Relaxed structures from a DFT study of one In atom on free-standing graphene with a divacancy rebuilt as three pentagons and three heptagons

They can include metastable forms and reference structures, such as a clean host or a free molecule. Learned potentials proposed many of the starting structures, and made any amorphous part.

A slab (C70In), relaxed in r2SCAN+rVV10:
71
Lattice="14.7285 0 0 -7.3642 12.7552 0 0 0 14" pbc="T T F"
C 3.749 0.673 5.841
C 6.21 0.684 5.84
C 8.703 0.686 5.847
C 2.427 1.185 5.837
C 4.964 1.383 5.839
C 7.444 1.39 5.846
C 2.368 2.642 5.829
C 4.908 2.783 5.836
C 1.126 3.36 5.838
C 3.616 3.408 5.83
C 6.137 3.505 5.844
C 1.165 4.823 5.841
C 3.63 4.844 5.829
C 6.125 4.92 5.845
C 2.402 5.553 5.831
C 4.867 5.582 5.834
C 2.422 6.993 5.829
C 4.872 7.001 5.832
C -0.012 7.055 5.85
C 3.649 7.708 5.827
C 6.102 7.733 5.839
C 1.22 7.752 5.834
C 3.668 9.138 5.826
C 6.095 9.137 5.835
C -1.224 9.206 5.847
C 1.243 9.179 5.831
C 8.483 9.356 5.849
C 4.887 9.834 5.829
C 0.024 9.9 5.837
C 2.483 9.888 5.827
C 7.197 10.024 5.839
C 5.104 11.232 5.831
C -2.398 11.326 5.844
C 0.082 11.319 5.836
C 2.588 11.316 5.832
C 6.619 11.44 5.83
C -3.614 12.035 5.845
C -1.154 12.026 5.839
C 1.339 12.023 5.837
C 3.883 12.012 5.836
C -5.874 12.732 5.847
C 7.358 12.719 5.774
C 11.248 0.696 5.858
C 13.985 1.267 5.859
C 9.949 1.395 5.862
C 12.464 1.478 5.874
C -0.165 2.682 5.859
C 7.39 2.809 5.853
C 9.847 2.823 5.878
C 12.251 2.875 5.89
C 8.606 3.53 5.869
C -1.27 3.571 5.885
C 11.029 3.573 5.893
C -1.262 4.978 5.882
C 8.583 4.958 5.872
C 11.014 5.001 5.893
C -0.022 5.629 5.858
C -2.491 5.707 5.887
C 7.349 5.654 5.857
C 9.784 5.718 5.882
C -2.496 7.129 5.874
C 7.344 7.082 5.852
C 9.765 7.158 5.872
C -1.241 7.791 5.858
C -3.735 7.867 5.869
C 8.528 7.886 5.858
C -3.744 9.301 5.858
C -2.457 9.926 5.85
C -4.999 10.076 5.853
C -4.93 11.52 5.852
In 0.347 0.572 8.226

A slab (C70In), relaxed in r2SCAN+rVV10:
71
Lattice="14.7285 0 0 -7.3642 12.7552 0 0 0 14" pbc="T T F"
C 13.979 1.283 5.847
C -0.173 2.698 5.837
C 2.361 2.657 5.841
C 12.244 2.89 5.848
C 1.119 3.375 5.829
C 3.609 3.424 5.846
C -1.277 3.586 5.842
C 11.022 3.589 5.849
C 1.158 4.839 5.828
C 3.623 4.859 5.834
C 6.118 4.935 5.842
C -1.269 4.994 5.837
C 8.576 4.974 5.844
C 11.007 5.016 5.841
C -0.029 5.644 5.832
C 2.394 5.568 5.828
C 4.86 5.597 5.833
C -2.498 5.723 5.838
C 7.342 5.669 5.838
C 9.776 5.734 5.839
C 2.415 7.009 5.83
C 4.865 7.017 5.827
C -2.504 7.144 5.841
C -0.019 7.07 5.838
C 7.337 7.097 5.829
C 9.757 7.174 5.836
C 3.642 7.723 5.829
C 6.094 7.749 5.826
C -1.248 7.807 5.846
C 1.213 7.767 5.838
C -3.743 7.883 5.842
C 8.521 7.902 5.831
C 3.661 9.154 5.835
C 6.088 9.152 5.827
C 8.476 9.371 5.833
C 2.475 9.904 5.848
C 4.88 9.85 5.832
C 7.19 10.039 5.829
C 5.097 11.248 5.837
C 6.613 11.456 5.829
C 3.875 12.028 5.849
C 7.352 12.736 5.771
C 3.742 0.689 5.887
C 6.203 0.7 5.893
C 8.695 0.702 5.875
C 11.24 0.712 5.856
C 2.42 1.201 5.861
C 4.957 1.399 5.888
C 7.436 1.405 5.882
C 9.942 1.411 5.864
C 12.456 1.494 5.854
C 4.9 2.799 5.866
C 7.382 2.824 5.868
C 9.839 2.838 5.858
C 6.13 3.52 5.86
C 8.599 3.546 5.857
C -1.231 9.221 5.861
C 1.236 9.195 5.851
C -3.752 9.317 5.855
C -2.464 9.942 5.87
C 0.017 9.916 5.866
C -5.006 10.092 5.852
C -2.406 11.341 5.889
C 0.075 11.335 5.88
C 2.58 11.332 5.857
C -4.937 11.536 5.87
C -1.162 12.042 5.892
C 1.332 12.039 5.873
C -3.621 12.05 5.888
C -5.88 12.748 5.857
In 0.303 0.532 8.229

A slab (C70In), relaxed in r2SCAN+rVV10:
71
Lattice="14.7285 0 0 -7.3642 12.7552 0 0 0 14" pbc="T T F"
C 0.017 0.031 5.807
C 1.49 0.018 5.803
C 3.75 0.698 5.788
C 6.21 0.707 5.781
C 8.702 0.712 5.786
C 11.247 0.722 5.798
C 2.425 1.209 5.8
C -0.732 1.3 5.808
C 4.96 1.406 5.787
C 7.442 1.414 5.785
C 9.948 1.42 5.792
C 12.473 1.502 5.805
C -0.168 2.705 5.811
C 2.362 2.658 5.81
C 4.904 2.808 5.802
C 7.387 2.832 5.794
C 9.846 2.847 5.795
C 12.251 2.899 5.805
C 1.119 3.376 5.815
C 3.615 3.433 5.813
C 6.135 3.526 5.805
C -1.272 3.598 5.81
C 8.603 3.554 5.798
C 11.03 3.597 5.801
C 1.163 4.849 5.82
C 3.626 4.863 5.827
C 6.123 4.942 5.82
C -1.265 5 5.81
C 8.582 4.983 5.805
C 11.012 5.025 5.803
C 2.396 5.574 5.828
C 4.865 5.603 5.832
C -2.495 5.732 5.805
C -0.022 5.653 5.815
C 7.348 5.677 5.817
C 9.782 5.741 5.804
C 2.418 7.016 5.832
C 4.871 7.023 5.845
C -0.016 7.077 5.812
C 7.34 7.103 5.826
C -2.499 7.154 5.802
C 9.765 7.182 5.806
C 3.645 7.732 5.843
C 6.099 7.746 5.846
C -1.243 7.815 5.802
C 1.217 7.775 5.818
C -3.737 7.893 5.8
C 8.528 7.914 5.816
C -1.226 9.229 5.792
C 1.24 9.204 5.808
C 3.657 9.156 5.84
C -3.747 9.327 5.794
C 8.493 9.376 5.815
C 0.022 9.925 5.792
C 2.479 9.909 5.815
C 4.883 9.857 5.847
C -2.46 9.952 5.787
C -5 10.103 5.799
C 7.198 10.056 5.826
C 0.079 11.343 5.784
C 2.587 11.343 5.803
C 5.107 11.263 5.822
C -2.403 11.352 5.78
C 6.622 11.472 5.829
C -4.938 11.554 5.796
C 1.335 12.049 5.788
C 3.871 12.045 5.807
C -3.618 12.061 5.785
C -1.157 12.05 5.778
C 6.092 9.159 5.851
In 6.151 10.669 8.222

A slab (C70In), relaxed in r2SCAN+rVV10:
71
Lattice="14.7285 0 0 -7.3642 12.7552 0 0 0 14" pbc="T T F"
C 8.672 0.702 5.849
C 11.217 0.713 5.848
C 2.397 1.201 5.849
C 13.956 1.284 5.848
C -0.196 2.698 5.844
C 2.338 2.658 5.84
C 1.095 3.375 5.835
C 3.586 3.424 5.848
C 1.135 4.839 5.835
C 3.599 4.86 5.846
C -1.292 4.994 5.847
C -0.052 5.645 5.837
C 2.371 5.569 5.838
C -2.521 5.723 5.848
C 2.392 7.01 5.837
C -2.527 7.145 5.841
C -0.042 7.071 5.832
C 3.619 7.724 5.843
C -1.271 7.808 5.834
C 1.19 7.768 5.831
C -3.766 7.883 5.843
C -1.254 9.222 5.834
C 1.213 9.195 5.831
C 3.638 9.154 5.841
C 6.065 9.153 5.85
C -3.775 9.317 5.842
C 8.453 9.372 5.845
C -2.487 9.943 5.839
C -0.006 9.916 5.832
C 2.452 9.905 5.834
C 4.857 9.851 5.844
C 7.167 10.04 5.845
C -5.029 10.093 5.845
C 5.073 11.249 5.839
C -2.429 11.342 5.847
C 0.052 11.336 5.839
C 2.557 11.332 5.836
C 6.59 11.457 5.834
C -1.185 12.043 5.847
C 1.309 12.039 5.84
C 3.852 12.029 5.838
C -5.904 12.75 5.849
C 7.329 12.738 5.768
C 3.719 0.689 5.857
C 6.179 0.7 5.854
C 4.933 1.4 5.858
C 7.413 1.406 5.855
C 9.919 1.412 5.852
C 12.433 1.495 5.855
C 4.877 2.799 5.857
C 7.359 2.825 5.86
C 9.816 2.839 5.859
C 12.221 2.891 5.857
C 6.107 3.521 5.86
C 8.576 3.547 5.861
C -1.3 3.587 5.852
C 10.999 3.59 5.859
C 6.094 4.936 5.86
C 8.553 4.975 5.861
C 10.984 5.017 5.856
C 4.837 5.598 5.854
C 7.319 5.67 5.861
C 9.753 5.734 5.856
C 4.842 7.018 5.852
C 7.314 7.098 5.857
C 9.734 7.175 5.851
C 6.071 7.749 5.855
C 8.498 7.903 5.851
C -4.96 11.536 5.851
C -3.644 12.051 5.852
In 0.244 0.469 8.232
